Relaxed structures: P-4m2 InGaP2(001) [zincblende (100)] on I-42d CuBS2(110)

6 cells of InGaP2(001) on 3 of CuBS2(110), with [1-10] along [1-11]; the film is strained by +4.9% and −4.8% in the plane and +0.1% along its normal. The learned potential PET-MAD placed the film on the substrate, for up to three pairs of terminations. DFT then relaxed up to 6 Å on each side of the interface, with the rest of the substrate held and the rest of the film rigid, and the same atoms of each slab alone.

The interface (33 B, 33 Cu, 24 Ga, 24 In, 48 P and 66 S atoms), relaxed in r2SCAN+rVV10:
228
Lattice="5.7163 0 0 1.5532 16.636 0 0 0 56" pbc="T T F"
S 1.771 0.598 7.216
S 6.099 6.143 7.216
S 4.712 11.688 7.216
S 4.419 3.591 7.84
S 3.031 9.137 7.84
S 1.644 14.682 7.84
Cu 2.413 2.559 8.004
Cu 1.025 8.105 8.004
Cu 5.354 13.65 8.004
B 4.748 5.457 8.146
B 3.36 11.002 8.146
B 1.972 16.548 8.146
Cu 2.653 0.029 9.243
S 4.896 0.784 9.242
Cu 1.266 5.575 9.243
S 3.508 6.33 9.242
Cu 5.594 11.12 9.243
S 2.12 11.875 9.242
B 5.05 2.723 9.438
B 3.662 8.269 9.438
B 2.274 13.814 9.438
S 1.162 3.326 9.662
S 5.49 8.872 9.662
S 4.103 14.417 9.662
S 4.027 3.298 11.014
S 2.639 8.843 11.014
S 6.968 14.388 11.014
B 2.168 2.778 11.212
Cu 4.332 5.52 11.214
B 0.781 8.323 11.212
Cu 2.944 11.065 11.214
B 5.109 13.868 11.212
Cu 1.556 16.61 11.214
S 2.088 0.84 11.366
S 0.7 6.385 11.366
S 5.029 11.931 11.366
S 1.391 3.612 12.774
S 5.719 9.158 12.774
S 4.332 14.703 12.774
B 2.858 0 12.96
Cu 5.022 2.773 12.96
B 1.47 5.545 12.96
Cu 3.635 8.318 12.96
B 5.799 11.091 12.96
Cu 2.247 13.863 12.96
S 4.714 0.547 13.146
S 3.326 6.092 13.146
S 1.939 11.637 13.146
S 1.856 0.547 14.533
S 6.184 6.092 14.533
S 4.797 11.637 14.533
B 0 0 14.718
Cu 2.164 2.773 14.718
B 4.329 5.545 14.718
Cu 0.777 8.318 14.718
B 2.941 11.091 14.718
Cu 5.105 13.863 14.718
S 4.249 3.612 14.905
S 2.861 9.158 14.905
S 1.474 14.703 14.905
S 4.943 0.84 16.291
S 3.555 6.385 16.291
S 2.167 11.93 16.291
Cu 2.858 0 16.477
B 5.022 2.773 16.477
Cu 1.47 5.545 16.477
B 3.635 8.318 16.477
Cu 5.799 11.091 16.477
B 2.247 13.863 16.477
S 1.162 3.319 16.663
S 5.491 8.865 16.663
S 4.103 14.41 16.663
S 4.02 3.319 18.05
S 2.632 8.865 18.05
S 6.961 14.41 18.05
Cu 0 0 18.236
B 2.164 2.773 18.236
Cu 4.329 5.545 18.236
B 0.777 8.318 18.236
Cu 2.941 11.091 18.236
B 5.105 13.863 18.236
S 2.085 0.84 18.422
S 0.697 6.385 18.422
S 5.026 11.93 18.422
S 1.391 3.612 19.809
S 5.719 9.158 19.809
S 4.332 14.703 19.809
B 2.858 0 19.995
Cu 5.022 2.773 19.995
B 1.47 5.545 19.995
Cu 3.635 8.318 19.995
B 5.799 11.091 19.995
Cu 2.247 13.863 19.995
S 4.714 0.547 20.18
S 3.326 6.092 20.18
S 1.939 11.637 20.18
S 1.845 0.549 21.567
S 6.177 6.099 21.586
S 4.808 11.613 21.598
Cu 2.167 2.78 21.739
Cu 5.135 13.841 21.718
B 7.264 16.606 21.725
B 4.313 5.543 21.776
Cu 6.477 8.337 21.787
B 2.925 11.092 21.778
S 4.246 3.61 21.928
S 2.852 9.142 21.944
S 1.491 14.681 21.91
S 4.92 0.824 23.266
S 3.598 6.354 23.382
S 2.257 11.907 23.378
B 5.041 2.753 23.482
B 3.64 8.296 23.519
B 2.316 13.832 23.462
Cu 1.482 5.614 23.584
S 4.14 14.528 23.631
Cu 2.765 0.199 23.674
S 1.155 3.346 23.696
Cu 5.803 11.3 23.715
S 5.455 8.955 23.759
B 2.313 2.284 24.712
B 5.319 13.579 24.711
B 0.897 7.901 24.763
Cu 1.692 16.466 25.021
S 4.015 3.049 25.079
S 2.549 8.732 25.067
S 7.027 14.281 25.051
S 6.225 6.302 25.51
S 4.784 12.112 25.583
S 1.963 0.825 25.671
Cu 4.188 5.192 25.794
Cu 3.087 9.041 27.231
Ga 5.984 11.889 27.613
Ga 5.782 6.548 27.906
Ga 5.109 0.818 28.076
P 4.086 5.099 28.157
P 1.96 13.28 28.197
P 5.042 15.966 28.249
P 0.991 2.328 28.3
P 4.487 10.339 28.393
P 1.612 8.012 28.549
In 2.221 0.791 29.95
In 3.174 11.916 29.928
In 5.299 3.603 29.952
In 2.791 6.333 30.002
In 6.377 14.603 29.957
In 5.823 9.195 30.171
P 3.752 2.211 31.443
P 1.169 4.969 31.435
P 4.778 13.265 31.438
P 2.209 16.037 31.44
P 4.282 7.723 31.504
P 1.722 10.551 31.511
Ga 5.07 0.81 32.837
Ga 2.47 3.583 32.837
Ga 5.587 6.356 32.837
Ga 2.988 9.128 32.837
Ga 6.105 11.901 32.837
Ga 3.506 14.674 32.837
P 0.909 2.2 34.079
P 4.026 4.973 34.079
P 1.427 7.746 34.079
P 4.544 10.518 34.079
P 1.944 13.291 34.079
P 5.062 16.064 34.079
In 2.209 0.813 35.713
In 5.326 3.586 35.713
In 2.727 6.358 35.713
In 5.844 9.131 35.713
In 3.245 11.904 35.713
In 6.362 14.676 35.713
P 3.769 2.198 37.176
P 1.17 4.971 37.176
P 4.287 7.743 37.176
P 1.688 10.516 37.176
P 4.805 13.288 37.176
P 2.205 16.061 37.176
Ga 5.07 0.81 38.551
Ga 2.47 3.583 38.551
Ga 5.587 6.356 38.551
Ga 2.988 9.128 38.551
Ga 6.105 11.901 38.551
Ga 3.506 14.674 38.551
P 0.909 2.2 39.793
P 4.026 4.973 39.793
P 1.427 7.746 39.793
P 4.544 10.518 39.793
P 1.944 13.291 39.793
P 5.062 16.064 39.793
In 2.209 0.813 41.427
In 5.326 3.586 41.427
In 2.727 6.358 41.427
In 5.844 9.131 41.427
In 3.245 11.904 41.427
In 6.362 14.676 41.427
P 3.769 2.198 42.889
P 1.17 4.971 42.889
P 4.287 7.743 42.889
P 1.688 10.516 42.889
P 4.805 13.288 42.889
P 2.205 16.061 42.889
Ga 5.07 0.81 44.265
Ga 2.47 3.583 44.265
Ga 5.587 6.356 44.265
Ga 2.988 9.128 44.265
Ga 6.105 11.901 44.265
Ga 3.506 14.674 44.265
P 0.909 2.207 45.492
P 4.029 4.967 45.49
P 1.426 7.752 45.492
P 4.547 10.512 45.49
P 1.944 13.298 45.492
P 5.065 16.057 45.49
In 2.215 0.814 47.127
In 5.329 3.589 47.149
In 2.733 6.36 47.127
In 5.846 9.134 47.149
In 3.251 11.905 47.127
In 6.364 14.68 47.149
P 3.946 1.994 48.687
P 0.999 5.181 48.686
P 4.463 7.539 48.687
P 1.517 10.726 48.686
P 4.981 13.085 48.687
P 2.035 16.271 48.686
Ga 2.467 3.583 48.819
Ga 2.985 9.128 48.819
Ga 3.503 14.674 48.819

The strained slab of P-4m2 InGaP2(001) [zincblende (100)] alone (24 Ga, 24 In and 48 P atoms), relaxed in r2SCAN+rVV10:
96
Lattice="5.7163 0 0 1.5532 16.636 0 0 0 33.6" pbc="T T F"
Ga 5.065 0.816 6.512
P 0.98 2.284 6.542
P 3.947 4.898 6.543
Ga 5.584 6.36 6.513
P 1.498 7.829 6.543
P 4.464 10.444 6.545
Ga 6.1 11.907 6.515
P 2.015 13.376 6.544
P 4.98 15.991 6.542
In 2.201 0.817 8.255
In 5.318 3.589 8.276
In 2.719 6.361 8.256
In 5.835 9.134 8.276
In 3.236 11.908 8.256
In 6.352 14.683 8.275
P 3.753 2.202 9.737
P 1.169 4.97 9.738
P 4.271 7.747 9.737
P 1.686 10.515 9.738
P 4.789 13.292 9.737
P 2.205 16.062 9.738
Ga 5.06 0.812 11.106
Ga 2.461 3.585 11.106
Ga 5.578 6.358 11.106
Ga 2.978 9.13 11.106
Ga 6.095 11.903 11.106
Ga 3.496 14.676 11.106
P 0.899 2.203 12.348
P 4.016 4.975 12.348
P 1.417 7.748 12.348
P 4.534 10.521 12.348
P 1.935 13.293 12.348
P 5.052 16.066 12.348
In 2.199 0.815 13.982
In 5.316 3.588 13.982
In 2.717 6.361 13.982
In 5.834 9.133 13.982
In 3.235 11.906 13.982
In 6.352 14.678 13.982
P 3.759 2.2 15.444
P 1.16 4.973 15.444
P 4.277 7.745 15.444
P 1.678 10.518 15.444
P 4.795 13.291 15.444
P 2.196 16.063 15.444
Ga 5.06 0.812 16.82
Ga 2.461 3.585 16.82
Ga 5.578 6.358 16.82
Ga 2.978 9.13 16.82
Ga 6.095 11.903 16.82
Ga 3.496 14.676 16.82
P 0.899 2.203 18.062
P 4.016 4.975 18.062
P 1.417 7.748 18.062
P 4.534 10.521 18.062
P 1.935 13.293 18.062
P 5.052 16.066 18.062
In 2.199 0.815 19.696
In 5.316 3.588 19.696
In 2.717 6.361 19.696
In 5.834 9.133 19.696
In 3.235 11.906 19.696
In 6.352 14.678 19.696
P 3.759 2.2 21.159
P 1.16 4.973 21.159
P 4.277 7.745 21.159
P 1.678 10.518 21.159
P 4.795 13.291 21.159
P 2.196 16.063 21.159
Ga 5.06 0.812 22.534
Ga 2.461 3.585 22.534
Ga 5.578 6.358 22.534
Ga 2.978 9.13 22.534
Ga 6.095 11.903 22.534
Ga 3.496 14.676 22.534
P 0.899 2.209 23.761
P 4.019 4.969 23.759
P 1.417 7.754 23.761
P 4.537 10.514 23.759
P 1.934 13.3 23.761
P 5.055 16.06 23.759
In 2.205 0.816 25.396
In 5.319 3.591 25.418
In 2.723 6.362 25.396
In 5.837 9.137 25.418
In 3.241 11.907 25.396
In 6.354 14.682 25.418
P 3.936 1.996 26.956
P 0.99 5.183 26.955
P 4.454 7.541 26.956
P 1.507 10.728 26.955
P 4.971 13.087 26.956
P 2.025 16.274 26.955
Ga 2.458 3.585 27.088
Ga 2.975 9.131 27.088
Ga 3.493 14.676 27.088

The interface (33 B, 33 Cu, 24 Ga, 24 In, 48 P and 66 S atoms), relaxed in r2SCAN+rVV10:
228
Lattice="5.7163 0 0 1.5532 16.636 0 0 0 57.6" pbc="T T F"
S 1.771 0.598 7.203
S 6.099 6.143 7.203
S 4.712 11.688 7.203
S 4.419 3.591 7.827
S 3.031 9.137 7.827
S 1.644 14.682 7.827
Cu 2.413 2.559 7.99
Cu 1.025 8.105 7.99
Cu 5.354 13.65 7.99
B 4.748 5.457 8.133
B 3.36 11.002 8.133
B 1.972 16.548 8.133
Cu 2.653 0.029 9.23
S 4.896 0.784 9.229
Cu 1.266 5.575 9.23
S 3.508 6.33 9.229
Cu 5.594 11.12 9.23
S 2.12 11.875 9.229
B 5.05 2.723 9.425
B 3.662 8.269 9.425
B 2.274 13.814 9.425
S 1.162 3.326 9.649
S 5.49 8.872 9.649
S 4.103 14.417 9.649
S 4.027 3.298 11.001
S 2.639 8.843 11.001
S 6.968 14.388 11.001
B 2.168 2.778 11.199
Cu 4.332 5.52 11.201
B 0.781 8.323 11.199
Cu 2.944 11.065 11.201
B 5.109 13.868 11.199
Cu 1.556 16.61 11.201
S 2.088 0.84 11.353
S 0.7 6.385 11.353
S 5.029 11.931 11.353
S 1.391 3.612 12.761
S 5.719 9.158 12.761
S 4.332 14.703 12.761
B 2.858 0 12.947
Cu 5.022 2.773 12.947
B 1.47 5.545 12.947
Cu 3.635 8.318 12.947
B 5.799 11.091 12.947
Cu 2.247 13.863 12.947
S 4.714 0.547 13.133
S 3.326 6.092 13.133
S 1.939 11.637 13.133
S 1.856 0.547 14.52
S 6.184 6.092 14.52
S 4.797 11.637 14.52
B 0 0 14.705
Cu 2.164 2.773 14.705
B 4.329 5.545 14.705
Cu 0.777 8.318 14.705
B 2.941 11.091 14.705
Cu 5.105 13.863 14.705
S 4.249 3.612 14.891
S 2.861 9.158 14.891
S 1.474 14.703 14.891
S 4.943 0.84 16.278
S 3.555 6.385 16.278
S 2.167 11.93 16.278
Cu 2.858 0 16.464
B 5.022 2.773 16.464
Cu 1.47 5.545 16.464
B 3.635 8.318 16.464
Cu 5.799 11.091 16.464
B 2.247 13.863 16.464
S 1.162 3.319 16.65
S 5.491 8.865 16.65
S 4.103 14.41 16.65
S 4.02 3.319 18.037
S 2.632 8.865 18.037
S 6.961 14.41 18.037
Cu 0 0 18.223
B 2.164 2.773 18.223
Cu 4.329 5.545 18.223
B 0.777 8.318 18.223
Cu 2.941 11.091 18.223
B 5.105 13.863 18.223
S 2.085 0.84 18.409
S 0.697 6.385 18.409
S 5.026 11.93 18.409
S 1.391 3.612 19.796
S 5.719 9.158 19.796
S 4.332 14.703 19.796
B 2.858 0 19.982
Cu 5.022 2.773 19.982
B 1.47 5.545 19.982
Cu 3.635 8.318 19.982
B 5.799 11.091 19.982
Cu 2.247 13.863 19.982
S 4.714 0.547 20.167
S 3.326 6.092 20.167
S 1.939 11.637 20.167
S 1.848 0.544 21.57
S 6.186 6.09 21.57
S 4.799 11.629 21.577
Cu 2.172 2.779 21.733
B 4.327 5.529 21.74
Cu 0.792 8.325 21.738
B 2.936 11.073 21.735
Cu 5.112 13.86 21.727
B 7.258 16.62 21.728
S 4.258 3.601 21.931
S 2.878 9.143 21.929
S 1.475 14.691 21.905
S 4.923 0.826 23.285
S 3.58 6.368 23.311
S 2.179 11.927 23.3
B 5.059 2.755 23.505
B 3.686 8.301 23.506
B 2.286 13.869 23.475
Cu 1.447 5.662 23.622
Cu 2.755 0.213 23.715
S 1.179 3.362 23.699
S 5.526 8.94 23.707
Cu 5.742 11.274 23.693
S 4.11 14.522 23.654
B 5.279 13.535 24.707
B 2.327 2.333 24.76
B 0.974 7.926 24.759
Cu 3.151 10.881 25.03
Cu 1.729 16.471 25.041
S 4.047 3.107 25.111
S 2.694 8.674 25.12
S 6.994 14.269 25.062
Cu 4.404 5.327 25.162
S 0.62 6.378 25.59
S 1.983 0.871 25.727
S 4.92 12.061 25.657
In 5.287 1.17 28.073
In 6.306 12.181 28.208
In 5.798 6.784 28.33
P 4.014 5.168 28.527
P 1.307 2.786 28.565
P 2.366 13.794 28.568
P 5.104 16.185 28.553
P 1.844 8.38 28.676
P 4.537 10.602 28.706
Ga 2.423 1.169 29.964
Ga 5.495 3.932 30.001
Ga 2.916 6.713 30.012
Ga 3.459 12.261 30.037
Ga 6.608 15.022 30.013
Ga 6.057 9.49 30.139
P 3.963 2.541 31.271
P 1.353 5.32 31.272
P 4.48 8.065 31.313
P 1.903 10.899 31.324
P 5.026 13.653 31.282
P 2.428 16.431 31.269
In 5.274 1.167 32.923
In 2.675 3.94 32.923
In 5.792 6.712 32.923
In 3.193 9.485 32.923
In 6.31 12.258 32.923
In 3.71 15.03 32.923
P 1.118 2.552 34.386
P 4.235 5.325 34.386
P 1.636 8.097 34.386
P 4.753 10.87 34.386
P 2.153 13.643 34.386
P 5.27 16.415 34.386
Ga 2.418 1.164 35.761
Ga 5.535 3.937 35.761
Ga 2.936 6.71 35.761
Ga 6.053 9.482 35.761
Ga 3.454 12.255 35.761
Ga 6.571 15.028 35.761
P 3.974 2.555 37.003
P 1.375 5.327 37.003
P 4.492 8.1 37.003
P 1.893 10.873 37.003
P 5.01 13.645 37.003
P 2.41 16.418 37.003
In 5.274 1.167 38.637
In 2.675 3.94 38.637
In 5.792 6.712 38.637
In 3.193 9.485 38.637
In 6.31 12.258 38.637
In 3.71 15.03 38.637
P 1.118 2.552 40.1
P 4.235 5.325 40.1
P 1.636 8.097 40.1
P 4.753 10.87 40.1
P 2.153 13.643 40.1
P 5.27 16.415 40.1
Ga 2.418 1.164 41.475
Ga 5.535 3.937 41.475
Ga 2.936 6.71 41.475
Ga 6.053 9.482 41.475
Ga 3.454 12.255 41.475
Ga 6.571 15.028 41.475
P 3.974 2.555 42.717
P 1.375 5.327 42.717
P 4.492 8.1 42.717
P 1.893 10.873 42.717
P 5.01 13.645 42.717
P 2.41 16.418 42.717
In 5.274 1.167 44.351
In 2.675 3.94 44.351
In 5.792 6.712 44.351
In 3.193 9.485 44.351
In 6.31 12.258 44.351
In 3.71 15.03 44.351
P 1.192 2.575 45.824
P 4.166 5.298 45.82
P 1.709 8.121 45.824
P 4.684 10.843 45.82
P 2.227 13.666 45.824
P 5.201 16.388 45.82
Ga 5.54 3.94 47.133
Ga 6.057 9.485 47.133
Ga 6.575 15.03 47.133
Ga 2.427 1.17 47.27
Ga 2.944 6.715 47.27
Ga 3.462 12.26 47.27
P 0.307 0.309 48.464
P 4.529 2.02 48.455
P 0.824 5.854 48.464
P 5.047 7.566 48.455
P 1.342 11.4 48.464
P 5.564 13.111 48.455
In 5.337 4.05 50.423
In 5.854 9.595 50.423
In 6.372 15.141 50.423

The strained slab of P-4m2 InGaP2(001) [zincblende (100)] alone (24 Ga, 24 In and 48 P atoms), relaxed in r2SCAN+rVV10:
96
Lattice="5.7163 0 0 1.5532 16.636 0 0 0 35.84" pbc="T T F"
In 5.275 1.166 6.843
In 5.792 6.711 6.844
In 6.309 12.257 6.844
P 1.329 2.76 7.131
P 4.021 5.118 7.133
P 1.845 8.305 7.132
P 4.538 10.664 7.132
P 2.363 13.851 7.132
P 5.057 16.209 7.131
Ga 2.416 1.167 8.561
Ga 5.533 3.938 8.58
Ga 2.933 6.712 8.561
Ga 6.05 9.484 8.58
Ga 3.45 12.257 8.562
Ga 6.568 15.03 8.58
P 3.975 2.547 9.835
P 1.373 5.332 9.836
P 4.492 8.092 9.835
P 1.89 10.877 9.836
P 5.01 13.637 9.835
P 2.409 16.423 9.835
In 5.271 1.165 11.472
In 2.672 3.938 11.472
In 5.789 6.711 11.472
In 3.19 9.483 11.472
In 6.307 12.256 11.472
In 3.708 15.029 11.472
P 1.115 2.55 12.934
P 4.232 5.323 12.934
P 1.633 8.096 12.934
P 4.75 10.868 12.934
P 2.151 13.641 12.934
P 5.268 16.414 12.934
Ga 2.416 1.163 14.31
Ga 5.533 3.935 14.31
Ga 2.933 6.708 14.31
Ga 6.05 9.481 14.31
Ga 3.451 12.254 14.31
Ga 6.568 15.026 14.31
P 3.971 2.553 15.552
P 1.372 5.326 15.552
P 4.489 8.098 15.552
P 1.89 10.871 15.552
P 5.007 13.644 15.552
P 2.408 16.416 15.552
In 5.271 1.165 17.186
In 2.672 3.938 17.186
In 5.789 6.711 17.186
In 3.19 9.483 17.186
In 6.307 12.256 17.186
In 3.708 15.029 17.186
P 1.115 2.55 18.648
P 4.232 5.323 18.648
P 1.633 8.096 18.648
P 4.75 10.868 18.648
P 2.151 13.641 18.648
P 5.268 16.414 18.648
Ga 2.416 1.163 20.024
Ga 5.533 3.935 20.024
Ga 2.933 6.708 20.024
Ga 6.05 9.481 20.024
Ga 3.451 12.254 20.024
Ga 6.568 15.026 20.024
P 3.971 2.553 21.266
P 1.372 5.326 21.266
P 4.489 8.098 21.266
P 1.89 10.871 21.266
P 5.007 13.644 21.266
P 2.408 16.416 21.266
In 5.271 1.165 22.9
In 2.672 3.938 22.9
In 5.789 6.711 22.9
In 3.19 9.483 22.9
In 6.307 12.256 22.9
In 3.708 15.029 22.9
P 1.189 2.574 24.373
P 4.163 5.296 24.369
P 1.707 8.119 24.373
P 4.681 10.841 24.369
P 2.224 13.664 24.373
P 5.198 16.387 24.369
Ga 5.537 3.938 25.681
Ga 6.055 9.483 25.681
Ga 6.572 15.029 25.681
Ga 2.424 1.168 25.818
Ga 2.942 6.713 25.818
Ga 3.459 12.259 25.818
P 0.304 0.307 27.013
P 4.526 2.019 27.003
P 0.822 5.853 27.013
P 5.044 7.564 27.003
P 1.339 11.398 27.013
P 5.562 13.109 27.003
In 5.334 4.048 28.971
In 5.851 9.594 28.971
In 6.369 15.139 28.971
